Relaxed structures from a DFT study of these cases:
- N in place of one Zr atom 1.1 Å below the Si-terminated ZrSi2(021) surface; axes c < a < b
- N in place of one Zr atom 4.3 Å below the Si-terminated ZrSi2(021) surface; axes c < a < b
- N in place of one Zr atom 4.6 Å below the Si-terminated ZrSi2(021) surface; axes c < a < b

They can include metastable forms, forms that only their symmetry keeps from distorting, and reference structures, such as a clean host or a free molecule. Many lattices were held, and may come from another functional. Learned potentials proposed many of the starting structures, and made any amorphous part.

A slab (1 N, 32 Si and 15 Zr atoms), relaxed in rev-vdW-DF2 with the first 16 atoms held:
48
Lattice="8.4584 0 0 -1.6152 7.2137 0 0 0 25.7" pbc="T T F"
Si 7.926 1.775 5.5
Si 7.119 5.381 5.5
Si 4.59 1.028 5.852
Si 3.782 4.634 5.852
Zr 1.922 0.43 6.544
Zr 1.115 4.037 6.544
Zr 6.049 3.248 6.8
Zr 5.241 6.855 6.8
Si 3.381 2.651 7.493
Si 2.574 6.258 7.493
Si 0.045 1.904 7.844
Si -0.763 5.511 7.844
Si 6.331 1.417 8.789
Si 5.524 5.024 8.789
Si 2.995 0.67 9.141
Si 2.187 4.277 9.141
Zr 0.329 0.07 9.835
Zr -0.485 3.682 9.835
Zr 4.463 2.894 10.142
Zr 3.655 6.499 10.137
Si 1.793 2.296 10.792
Si 0.988 5.904 10.805
Si 6.91 1.551 11.14
Si 6.096 5.152 11.143
Si 4.761 1.062 12.12
Si 3.954 4.684 12.135
Si 1.4 0.318 12.443
Si 0.592 3.926 12.447
Zr 6.388 3.319 13.143
Zr 5.584 6.947 13.119
Zr 2.879 2.541 13.403
Zr 2.071 6.153 13.439
Si 0.232 1.947 14.128
Si -0.6 5.548 14.088
Si 5.317 1.172 14.485
Si 4.528 4.832 14.49
Si 3.059 0.76 15.401
Si 2.293 4.245 15.398
Si 6.622 7.162 15.786
Si 7.453 3.587 15.857
Zr 4.675 2.953 16.441
Zr 3.93 6.581 16.443
Zr 0.506 5.8 16.74
Si 7.053 1.597 17.146
Si 6.288 5.238 17.273
Si 3.126 0.924 17.797
Si 2.438 4.177 17.791
N 3.187 2.635 18.026

A slab (1 N, 32 Si and 15 Zr atoms), relaxed in rev-vdW-DF2 with the first 16 atoms held:
48
Lattice="8.4584 0 0 -1.6152 7.2137 0 0 0 25.7" pbc="T T F"
Si 7.926 1.775 5.5
Si 7.119 5.381 5.5
Si 4.59 1.028 5.852
Si 3.782 4.634 5.852
Zr 1.922 0.43 6.544
Zr 1.115 4.037 6.544
Zr 6.049 3.248 6.8
Zr 5.241 6.855 6.8
Si 3.381 2.651 7.493
Si 2.574 6.258 7.493
Si 0.045 1.904 7.844
Si -0.763 5.511 7.844
Si 6.331 1.417 8.789
Si 5.524 5.024 8.789
Si 2.995 0.67 9.141
Si 2.187 4.277 9.141
Zr 0.329 0.071 9.838
Zr -0.483 3.681 9.835
Zr 4.463 2.893 10.145
Zr 3.649 6.5 10.148
Si 1.796 2.301 10.789
Si 0.996 5.899 10.804
Si 6.898 1.545 11.14
Si 6.096 5.145 11.134
Si 4.734 1.056 12.133
Si 3.947 4.685 12.118
Si 1.416 0.306 12.43
Si 0.596 3.936 12.453
Zr 5.58 6.936 13.11
Zr 6.412 3.311 13.157
Zr 2.875 2.581 13.397
Zr 2.052 6.113 13.503
Si 0.25 1.905 14.007
Si -0.612 5.553 14.083
Si 4.505 4.805 14.449
Si 5.308 1.178 14.481
Si 3.081 0.833 15.398
Si 2.327 4.17 15.693
Si 6.548 7.209 15.733
Si 7.427 3.568 15.802
Zr 4.754 2.987 16.395
Zr 3.889 6.533 16.395
N 0.692 3.579 16.569
Zr 0.372 5.848 16.65
Si 0.811 1.886 17.206
Si 6.242 5.269 17.311
Si 6.94 1.469 17.381
Si 3.079 1.05 17.749

A slab (1 N, 32 Si and 15 Zr atoms), relaxed in rev-vdW-DF2 with the first 16 atoms held:
48
Lattice="8.4584 0 0 -1.6152 7.2137 0 0 0 25.7" pbc="T T F"
Si 7.926 1.775 5.5
Si 7.119 5.381 5.5
Si 4.59 1.028 5.852
Si 3.782 4.634 5.852
Zr 1.922 0.43 6.544
Zr 1.115 4.037 6.544
Zr 6.049 3.248 6.8
Zr 5.241 6.855 6.8
Si 3.381 2.651 7.493
Si 2.574 6.258 7.493
Si 0.045 1.904 7.844
Si -0.763 5.511 7.844
Si 6.331 1.417 8.789
Si 5.524 5.024 8.789
Si 2.995 0.67 9.141
Si 2.187 4.277 9.141
Zr 0.325 0.075 9.833
Zr -0.49 3.678 9.838
Zr 4.467 2.893 10.124
Zr 3.649 6.499 10.179
Si 0.992 5.909 10.769
Si 1.818 2.306 10.882
Si 6.844 1.521 11.135
Si 6.033 5.154 11.142
Si 4.629 1.173 12.173
Si 3.883 4.522 12.173
Si 1.415 0.261 12.391
Si 0.606 3.975 12.39
Zr 6.445 3.325 13.1
Zr 5.573 6.951 13.156
Zr 2.058 6.147 13.421
Si 0.298 1.962 13.878
Si -0.625 5.549 14.026
Si 5.299 1.268 14.479
Si 4.546 4.737 14.473
N 1.795 2.299 14.841
Si 2.352 4.039 15.146
Si 3.032 0.964 15.152
Si 7.437 3.563 15.806
Si 6.632 7.173 15.805
Zr 3.985 6.575 16.407
Zr 4.77 2.98 16.532
Zr 0.547 5.804 16.531
Zr 1.245 2.182 16.967
Si 6.384 5.234 17.246
Si 7.096 1.57 17.266
Si 3.434 0.765 17.526
Si 2.627 4.392 17.531

A slab (1 N, 32 Si and 15 Zr atoms), relaxed in rev-vdW-DF2 with the first 16 atoms held:
48
Lattice="8.4584 0 0 -1.6152 7.2137 0 0 0 25.7" pbc="T T F"
Si 7.926 1.775 5.5
Si 7.119 5.381 5.5
Si 4.59 1.028 5.852
Si 3.782 4.634 5.852
Zr 1.922 0.43 6.544
Zr 1.115 4.037 6.544
Zr 6.049 3.248 6.8
Zr 5.241 6.855 6.8
Si 3.381 2.651 7.493
Si 2.574 6.258 7.493
Si 0.045 1.904 7.844
Si -0.763 5.511 7.844
Si 6.331 1.417 8.789
Si 5.524 5.024 8.789
Si 2.995 0.67 9.141
Si 2.187 4.277 9.141
Zr 0.284 0.063 9.837
Zr -0.487 3.679 9.796
Zr 4.47 2.893 10.112
Zr 3.655 6.502 10.17
Si 1.78 2.296 10.757
Si 0.975 5.895 10.756
Si 6.888 1.656 11.198
Si 6.133 5.043 11.199
Si 4.785 1.144 12.172
Si 4.014 4.621 12.162
Si 1.39 0.303 12.412
Si 0.461 3.904 12.436
Zr 5.536 6.923 13.1
Zr 2.025 6.13 13.336
Zr 2.791 2.524 13.353
Si 0.189 1.891 13.98
Si -0.629 5.586 13.971
Si 5.541 1.483 14.422
Si 4.832 4.644 14.424
N 5.879 3.218 14.827
Si 3.367 0.797 15.34
Si 2.574 4.324 15.341
Si 6.628 7.177 15.743
Si 7.384 3.549 15.849
Zr 3.971 6.577 16.321
Zr 0.486 5.784 16.489
Zr 1.274 2.182 16.555
Zr 4.684 2.946 16.766
Si 7.168 1.544 17.338
Si 6.363 5.283 17.335
Si 3.375 0.694 17.698
Si 2.54 4.417 17.699

A slab (1 N, 32 Si and 15 Zr atoms), relaxed in rev-vdW-DF2 with the first 16 atoms held:
48
Lattice="8.4584 0 0 -1.6152 7.2137 0 0 0 25.7" pbc="T T F"
Si 7.926 1.775 5.5
Si 7.119 5.381 5.5
Si 4.59 1.028 5.852
Si 3.782 4.634 5.852
Zr 1.922 0.43 6.544
Zr 1.115 4.037 6.544
Zr 6.049 3.248 6.8
Zr 5.241 6.855 6.8
Si 3.381 2.651 7.493
Si 2.574 6.258 7.493
Si 0.045 1.904 7.844
Si -0.763 5.511 7.844
Si 6.331 1.417 8.789
Si 5.524 5.024 8.789
Si 2.995 0.67 9.141
Si 2.187 4.277 9.141
Zr -0.483 3.677 9.82
Zr 0.283 0.066 9.856
Zr 4.462 2.889 10.12
Zr 3.65 6.502 10.121
Si 1.786 2.29 10.796
Si 0.965 5.909 10.777
Si 6.853 1.649 11.191
Si 6.105 5.037 11.193
Si 4.738 1.057 12.085
Si 3.941 4.673 12.076
Si 1.397 0.309 12.449
Si 0.506 3.903 12.442
Zr 5.565 6.929 13.082
Zr 2.845 2.549 13.423
Zr 2.049 6.122 13.383
Si -0.654 5.499 14.047
Si 0.129 1.981 14.067
Si 5.567 1.371 14.408
Si 4.799 4.748 14.412
N 5.007 3.018 14.502
Si 3.275 0.692 15.385
Si 2.451 4.37 15.411
Si 6.674 7.187 15.766
Si 7.564 3.551 15.924
Zr 3.962 6.582 16.333
Zr 1.355 2.18 16.648
Zr 0.509 5.792 16.596
Zr 4.679 2.941 16.665
Si 6.297 5.2 17.209
Si 7.131 1.554 17.261
Si 3.443 0.689 17.745
Si 2.615 4.454 17.761
